Relaxed structures: MgSc3O

Shear strain was applied to MgSc3O between [110] and [001]. The strain is the decrease of the right angle between them, in hundredths of a radian. Indices refer to the conventional cell of the ordered crystal (Pm-3m). Only the atoms relaxed in the strained cells.

MgSc3O (Pm-3m), relaxed in LDA (Quantum ESPRESSO):
{"group": "Pm-3m", "cell": {"a": 4.386}, "sites": [["Mg", "1a", 0, 0, 0], ["O", "1b", 0.5, 0.5, 0.5], ["Sc", "3c", 0, 0.5, 0.5]]}

MgSc3O (Pm-3m), relaxed in r2SCAN-L (VASP):
{"group": "Pm-3m", "cell": {"a": 4.471}, "sites": [["Mg", "1a", 0, 0, 0], ["O", "1b", 0.5, 0.5, 0.5], ["Sc", "3c", 0, 0.5, 0.5]]}

MgSc3O (Pm-3m), relaxed in revTPSS (VASP):
{"group": "Pm-3m", "cell": {"a": 4.475}, "sites": [["Mg", "1a", 0, 0, 0], ["O", "1b", 0.5, 0.5, 0.5], ["Sc", "3c", 0, 0.5, 0.5]]}

MgSc3O (Pm-3m), relaxed in HSE12 (our DFT code):
{"group": "Pm-3m", "cell": {"a": 4.47}, "sites": [["Mg", "1a", 0, 0, 0], ["O", "1b", 0.5, 0.5, 0.5], ["Sc", "3c", 0, 0.5, 0.5]]}

MgSc3O (Pm-3m), relaxed in optB88-vdW (SIESTA):
{"group": "Pm-3m", "cell": {"a": 4.481}, "sites": [["Mg", "1a", 0, 0, 0], ["O", "1b", 0.5, 0.5, 0.5], ["Sc", "3c", 0, 0.5, 0.5]]}

MgSc3O (Pm-3m), +1.5% shear strain between [110] and [001], relaxed in r2SCAN (our DFT code):
{"group": "C2/m", "cell": {"a": 6.335, "b": 6.334, "c": 4.479, "beta": 90.86}, "sites": [["Mg", "2a", 0, 0, 0], ["O", "2d", 0, 0.5, 0.5], ["Sc", "2b", 0, 0.5, 0], ["Sc", "4f", 0.25, 0.25, 0.5]]}

MgSc3O (Pm-3m), +1.5% shear strain between [110] and [001], relaxed in PBEsol (our DFT code):
{"group": "C2/m", "cell": {"a": 6.282, "b": 6.282, "c": 4.442, "beta": 90.86}, "sites": [["Mg", "2a", 0, 0, 0], ["O", "2d", 0, 0.5, 0.5], ["Sc", "2b", 0, 0.5, 0], ["Sc", "4f", 0.25, 0.25, 0.5]]}

MgSc3O (Pm-3m), +1.5% shear strain between [110] and [001], relaxed in LDA (Quantum ESPRESSO):
{"group": "C2/m", "cell": {"a": 6.203, "b": 6.203, "c": 4.386, "beta": 90.86}, "sites": [["Mg", "2a", 0, 0, 0], ["O", "2d", 0, 0.5, 0.5], ["Sc", "2b", 0, 0.5, 0], ["Sc", "4f", 0.25, 0.25, 0.5]]}

MgSc3O (Pm-3m), +1.5% shear strain between [110] and [001], relaxed in r2SCAN-L (VASP):
{"group": "C2/m", "cell": {"a": 6.324, "b": 6.324, "c": 4.472, "beta": 90.86}, "sites": [["Mg", "2a", 0, 0, 0], ["O", "2d", 0, 0.5, 0.5], ["Sc", "2b", 0, 0.5, 0], ["Sc", "4f", 0.25, 0.25, 0.5]]}

MgSc3O (Pm-3m), +1.5% shear strain between [110] and [001], relaxed in revTPSS (VASP):
{"group": "C2/m", "cell": {"a": 6.329, "b": 6.329, "c": 4.475, "beta": 90.86}, "sites": [["Mg", "2a", 0, 0, 0], ["O", "2d", 0, 0.5, 0.5], ["Sc", "2b", 0, 0.5, 0], ["Sc", "4f", 0.25, 0.25, 0.5]]}

MgSc3O (Pm-3m), +1.5% shear strain between [110] and [001], relaxed in HSE06 (our DFT code):
{"group": "C2/m", "cell": {"a": 6.33, "b": 6.33, "c": 4.476, "beta": 90.86}, "sites": [["Mg", "2a", 0, 0, 0], ["O", "2d", 0, 0.5, 0.5], ["Sc", "2b", 0, 0.5, 0], ["Sc", "4f", 0.25, 0.25, 0.5]]}

MgSc3O (Pm-3m), +1.5% shear strain between [110] and [001], relaxed in HSE12 (our DFT code):
{"group": "C2/m", "cell": {"a": 6.322, "b": 6.322, "c": 4.47, "beta": 90.86}, "sites": [["Mg", "2a", 0, 0, 0], ["O", "2d", 0, 0.5, 0.5], ["Sc", "2b", 0, 0.5, 0], ["Sc", "4f", 0.25, 0.25, 0.5]]}

MgSc3O (Pm-3m), +1.5% shear strain between [110] and [001], relaxed in optB88-vdW (SIESTA):
{"group": "C2/m", "cell": {"a": 6.338, "b": 6.337, "c": 4.481, "beta": 90.86}, "sites": [["Mg", "2a", 0, 0, 0], ["O", "2d", 0, 0.5, 0.5], ["Sc", "2b", 0, 0.5, 0], ["Sc", "4f", 0.25, 0.25, 0.5]]}

MgSc3O (Pm-3m), +3% shear strain between [110] and [001], relaxed in r2SCAN (our DFT code):
{"group": "C2/m", "cell": {"a": 6.335, "b": 6.334, "c": 4.48, "beta": 91.72}, "sites": [["Mg", "2a", 0, 0, 0], ["O", "2d", 0, 0.5, 0.5], ["Sc", "2b", 0, 0.5, 0], ["Sc", "4f", 0.25, 0.25, 0.5]]}

MgSc3O (Pm-3m), +3% shear strain between [110] and [001], relaxed in PBEsol (our DFT code):
{"group": "C2/m", "cell": {"a": 6.282, "b": 6.282, "c": 4.442, "beta": 91.72}, "sites": [["Mg", "2a", 0, 0, 0], ["O", "2d", 0, 0.5, 0.5], ["Sc", "2b", 0, 0.5, 0], ["Sc", "4f", 0.25, 0.25, 0.5]]}

MgSc3O (Pm-3m), +3% shear strain between [110] and [001], relaxed in LDA (Quantum ESPRESSO):
{"group": "C2/m", "cell": {"a": 6.204, "b": 6.203, "c": 4.387, "beta": 91.72}, "sites": [["Mg", "2a", 0, 0, 0], ["O", "2d", 0, 0.5, 0.5], ["Sc", "2b", 0, 0.5, 0], ["Sc", "4f", 0.25, 0.25, 0.5]]}

MgSc3O (Pm-3m), +3% shear strain between [110] and [001], relaxed in r2SCAN-L (VASP):
{"group": "C2/m", "cell": {"a": 6.324, "b": 6.324, "c": 4.472, "beta": 91.72}, "sites": [["Mg", "2a", 0, 0, 0], ["O", "2d", 0, 0.5, 0.5], ["Sc", "2b", 0, 0.5, 0], ["Sc", "4f", 0.25, 0.25, 0.5]]}

MgSc3O (Pm-3m), +3% shear strain between [110] and [001], relaxed in revTPSS (VASP):
{"group": "C2/m", "cell": {"a": 6.33, "b": 6.329, "c": 4.476, "beta": 91.72}, "sites": [["Mg", "2a", 0, 0, 0], ["O", "2d", 0, 0.5, 0.5], ["Sc", "2b", 0, 0.5, 0], ["Sc", "4f", 0.25, 0.25, 0.5]]}

MgSc3O (Pm-3m), +3% shear strain between [110] and [001], relaxed in HSE06 (our DFT code):
{"group": "C2/m", "cell": {"a": 6.33, "b": 6.33, "c": 4.476, "beta": 91.72}, "sites": [["Mg", "2a", 0, 0, 0], ["O", "2d", 0, 0.5, 0.5], ["Sc", "2b", 0, 0.5, 0], ["Sc", "4f", 0.25, 0.25, 0.5]]}

MgSc3O (Pm-3m), +3% shear strain between [110] and [001], relaxed in HSE12 (our DFT code):
{"group": "C2/m", "cell": {"a": 6.322, "b": 6.322, "c": 4.471, "beta": 91.72}, "sites": [["Mg", "2a", 0, 0, 0], ["O", "2d", 0, 0.5, 0.5], ["Sc", "2b", 0, 0.5, 0], ["Sc", "4f", 0.25, 0.25, 0.5]]}

MgSc3O (Pm-3m), +3% shear strain between [110] and [001], relaxed in optB88-vdW (SIESTA):
{"group": "C2/m", "cell": {"a": 6.338, "b": 6.337, "c": 4.482, "beta": 91.72}, "sites": [["Mg", "2a", 0, 0, 0], ["O", "2d", 0, 0.5, 0.5], ["Sc", "2b", 0, 0.5, 0], ["Sc", "4f", 0.25, 0.25, 0.5]]}

MgSc3O (Pm-3m), +4.5% shear strain between [110] and [001], relaxed in r2SCAN (our DFT code):
{"group": "C2/m", "cell": {"a": 6.336, "b": 6.334, "c": 4.48, "beta": 92.58}, "sites": [["Mg", "2a", 0, 0, 0], ["O", "2d", 0, 0.5, 0.5], ["Sc", "2b", 0, 0.5, 0], ["Sc", "4f", 0.25, 0.25, 0.5]]}

MgSc3O (Pm-3m), +4.5% shear strain between [110] and [001], relaxed in PBEsol (our DFT code):
{"group": "C2/m", "cell": {"a": 6.283, "b": 6.282, "c": 4.443, "beta": 92.58}, "sites": [["Mg", "2a", 0, 0, 0], ["O", "2d", 0, 0.5, 0.5], ["Sc", "2b", 0, 0.5, 0], ["Sc", "4f", 0.25, 0.25, 0.5]]}

MgSc3O (Pm-3m), +4.5% shear strain between [110] and [001], relaxed in LDA (Quantum ESPRESSO):
{"group": "C2/m", "cell": {"a": 6.205, "b": 6.203, "c": 4.387, "beta": 92.58}, "sites": [["Mg", "2a", 0, 0, 0], ["O", "2d", 0, 0.5, 0.5], ["Sc", "2b", 0, 0.5, 0], ["Sc", "4f", 0.25, 0.25, 0.5]]}

MgSc3O (Pm-3m), +4.5% shear strain between [110] and [001], relaxed in r2SCAN-L (VASP):
{"group": "C2/m", "cell": {"a": 6.325, "b": 6.324, "c": 4.473, "beta": 92.58}, "sites": [["Mg", "2a", 0, 0, 0], ["O", "2d", 0, 0.5, 0.5], ["Sc", "2b", 0, 0.5, 0], ["Sc", "4f", 0.25, 0.25, 0.5]]}

MgSc3O (Pm-3m), +4.5% shear strain between [110] and [001], relaxed in revTPSS (VASP):
{"group": "C2/m", "cell": {"a": 6.33, "b": 6.329, "c": 4.476, "beta": 92.58}, "sites": [["Mg", "2a", 0, 0, 0], ["O", "2d", 0, 0.5, 0.5], ["Sc", "2b", 0, 0.5, 0], ["Sc", "4f", 0.25, 0.25, 0.5]]}

MgSc3O (Pm-3m), +4.5% shear strain between [110] and [001], relaxed in HSE06 (our DFT code):
{"group": "C2/m", "cell": {"a": 6.331, "b": 6.33, "c": 4.477, "beta": 92.58}, "sites": [["Mg", "2a", 0, 0, 0], ["O", "2d", 0, 0.5, 0.5], ["Sc", "2b", 0, 0.5, 0], ["Sc", "4f", 0.25, 0.25, 0.5]]}

MgSc3O (Pm-3m), +4.5% shear strain between [110] and [001], relaxed in HSE12 (our DFT code):
{"group": "C2/m", "cell": {"a": 6.323, "b": 6.322, "c": 4.471, "beta": 92.58}, "sites": [["Mg", "2a", 0, 0, 0], ["O", "2d", 0, 0.5, 0.5], ["Sc", "2b", 0, 0.5, 0], ["Sc", "4f", 0.25, 0.25, 0.5]]}

MgSc3O (Pm-3m), +4.5% shear strain between [110] and [001], relaxed in optB88-vdW (SIESTA):
{"group": "C2/m", "cell": {"a": 6.339, "b": 6.337, "c": 4.482, "beta": 92.58}, "sites": [["Mg", "2a", 0, 0, 0], ["O", "2d", 0, 0.5, 0.5], ["Sc", "2b", 0, 0.5, 0], ["Sc", "4f", 0.25, 0.25, 0.5]]}
